Relaxed structures: Ti8Co2PdSb4

In Ti8Co2PdSb4, one Ti atom in 16 was replaced by Hf or Ta. All runs used one cell of 30 atoms, in which the atoms and the lattice relaxed.

Ti8Co2PdSb4 (C2), relaxed in r2SCAN:
{"group": "C2", "cell": {"a": 11.454, "b": 10.341, "c": 4.926, "beta": 115.47}, "sites": [["Co", "2a", 0, 0.5001, 0], ["Co", "2b", 0, 0.5, 0.5], ["Pd", "2a", 0, 0, 0], ["Sb", "4c", 0.1516, 0.1516, 0.8718], ["Sb", "4c", 0.1516, 0.8484, 0.4313], ["Ti", "4c", 0.0781, 0.3015, 0.3244], ["Ti", "4c", 0.0781, 0.6985, 0.8319], ["Ti", "4c", 0.1985, 0.4219, 0.9448], ["Ti", "4c", 0.1985, 0.5781, 0.4524]]}

Ti8Co2PdSb4 (C2), relaxed in PBEsol:
{"group": "C2", "cell": {"a": 11.354, "b": 10.254, "c": 4.875, "beta": 115.42}, "sites": [["Co", "2a", 0, 0.5, 0], ["Co", "2b", 0, 0.5, 0.5], ["Pd", "2a", 0, 0, 0], ["Sb", "4c", 0.1511, 0.8489, 0.434], ["Sb", "4c", 0.1511, 0.1511, 0.8682], ["Ti", "4c", 0.0784, 0.3007, 0.3227], ["Ti", "4c", 0.0784, 0.6993, 0.8343], ["Ti", "4c", 0.1992, 0.4215, 0.9435], ["Ti", "4c", 0.1993, 0.5785, 0.4552]]}

Hf substituting for Ti in Ti8Co2PdSb4 (C2), 1 in 16, relaxed in r2SCAN:
30
Lattice="-5.1702 5.1954 2.4655 5.1805 5.1988 2.4801 -0.0138 0.0014 -9.8941" pbc="T T T"
Sb 1.545 1.572 -8.463
Co 0.021 5.171 -7.41
Ti 0.803 3.132 -6.158
Ti 2.047 5.995 -6.205
Ti -2.05 4.371 -6.143
Ti -0.813 7.254 -6.138
Pd -0.017 0.014 -4.966
Co -0.003 5.201 -4.943
Sb 3.595 6.78 -3.861
Ti -0.821 3.14 -3.726
Ti 2.055 4.391 -3.696
Ti -2.053 6.01 -3.686
Ti 0.81 7.263 -3.729
Sb 1.552 1.597 -3.615
Sb -1.558 8.827 -3.581
Co 0.006 5.204 -2.476
Sb -1.57 1.575 -1.38
Sb 1.563 8.818 -1.37
Ti -2.063 4.378 -1.283
Ti 2.061 6.023 -1.26
Ti 0.799 3.15 -1.234
Ti -0.801 7.256 -1.249
Sb 3.62 3.668 -1.074
Co 0.026 5.182 -0.01
Ti -0.809 3.145 1.225
Ti 2.057 4.377 1.248
Ti 0.805 7.241 1.206
Hf -2.111 6.025 1.276
Pd -5.136 5.209 2.456
Sb 1.557 8.77 3.55

Hf substituting for Ti in Ti8Co2PdSb4 (C2), 1 in 16, relaxed in PBEsol:
30
Lattice="-5.1274 5.1523 2.4392 5.1364 5.1546 2.4533 -0.0134 0.0027 -9.7907" pbc="T T T"
Sb 1.523 1.553 -8.36
Co 0.026 5.13 -7.333
Ti 2.04 5.948 -6.15
Ti 0.798 3.099 -6.084
Ti -2.042 4.332 -6.094
Ti -0.811 7.2 -6.069
Pd -0.014 0.016 -4.916
Co -0.005 5.158 -4.891
Sb 3.568 6.719 -3.838
Ti -0.819 3.111 -3.697
Ti 0.803 7.21 -3.7
Sb 1.533 1.584 -3.564
Ti 2.047 4.353 -3.645
Ti -2.046 5.963 -3.641
Sb -1.544 8.755 -3.527
Co 0.002 5.16 -2.45
Sb -1.551 1.559 -1.381
Sb 1.544 8.748 -1.374
Ti -2.055 4.342 -1.277
Ti 2.051 5.976 -1.255
Ti 0.798 3.117 -1.211
Ti -0.8 7.204 -1.224
Sb 3.6 3.647 -1.046
Co 0.029 5.137 -0.011
Ti -0.806 3.109 1.2
Ti 2.052 4.334 1.246
Ti 0.803 7.188 1.183
Hf -2.097 5.979 1.27
Pd -5.102 5.16 2.429
Sb 1.538 8.699 3.499

Ta substituting for Ti in Ti8Co2PdSb4 (C2), 1 in 16, relaxed in r2SCAN:
30
Lattice="-5.1781 5.1859 2.4609 5.1706 5.1759 2.4661 -0.0049 -0.006 -9.8411" pbc="T T T"
Sb 1.559 1.561 -8.456
Co 0.045 5.173 -7.372
Ti -2.085 4.369 -6.201
Ti 2.05 5.981 -6.168
Ti -0.828 7.217 -6.16
Ti 0.796 3.121 -6.133
Co -0.001 5.16 -4.917
Sb 3.589 6.748 -3.827
Ti -0.824 3.146 -3.704
Ti 2.041 4.371 -3.665
Ti -2.056 5.983 -3.67
Ti 0.78 7.22 -3.703
Sb 1.55 1.574 -3.558
Sb -1.58 8.786 -3.539
Pd -5.176 5.18 -2.474
Co -0.01 5.172 -2.456
Sb -1.566 1.581 -1.375
Sb 1.554 8.783 -1.383
Ti 0.826 3.094 -1.205
Ti -2.067 4.378 -1.221
Ti 2.031 5.987 -1.23
Ti -0.834 7.24 -1.172
Sb 3.61 3.63 -1.07
Pd 0.004 0.006 -0.005
Co 0.03 5.172 0.002
Ti -0.803 3.115 1.209
Ti 0.82 7.259 1.215
Ti 2.06 4.369 1.258
Ta -2.071 5.999 1.253
Sb 1.548 8.777 3.555

Ta substituting for Ti in Ti8Co2PdSb4 (C2), 1 in 16, relaxed in PBEsol:
30
Lattice="-5.1332 5.1425 2.4365 5.1266 5.133 2.4427 -0.0058 -0.006 -9.7458" pbc="T T T"
Sb 1.54 1.545 -8.356
Co 0.038 5.13 -7.3
Ti 0.793 3.087 -6.064
Ti -2.074 4.329 -6.143
Ti 2.041 5.934 -6.118
Ti -0.825 7.165 -6.084
Co -0.004 5.12 -4.868
Sb 3.563 6.688 -3.804
Ti -0.82 3.107 -3.68
Ti 0.78 7.168 -3.677
Ti 2.033 4.332 -3.62
Ti -2.046 5.937 -3.623
Sb 1.532 1.558 -3.511
Sb -1.559 8.718 -3.49
Pd -5.134 5.136 -2.45
Co -0.009 5.129 -2.433
Sb -1.55 1.562 -1.378
Sb 1.536 8.714 -1.382
Ti 0.819 3.066 -1.184
Ti -2.057 4.336 -1.225
Ti 2.027 5.942 -1.229
Ti -0.828 7.187 -1.158
Sb 3.582 3.606 -1.042
Pd 0.007 0.008 -0.006
Co 0.026 5.126 0
Ti -0.803 3.083 1.19
Ta -2.058 5.95 1.25
Ti 0.813 7.202 1.191
Ti 2.053 4.328 1.257
Sb 1.529 8.706 3.503
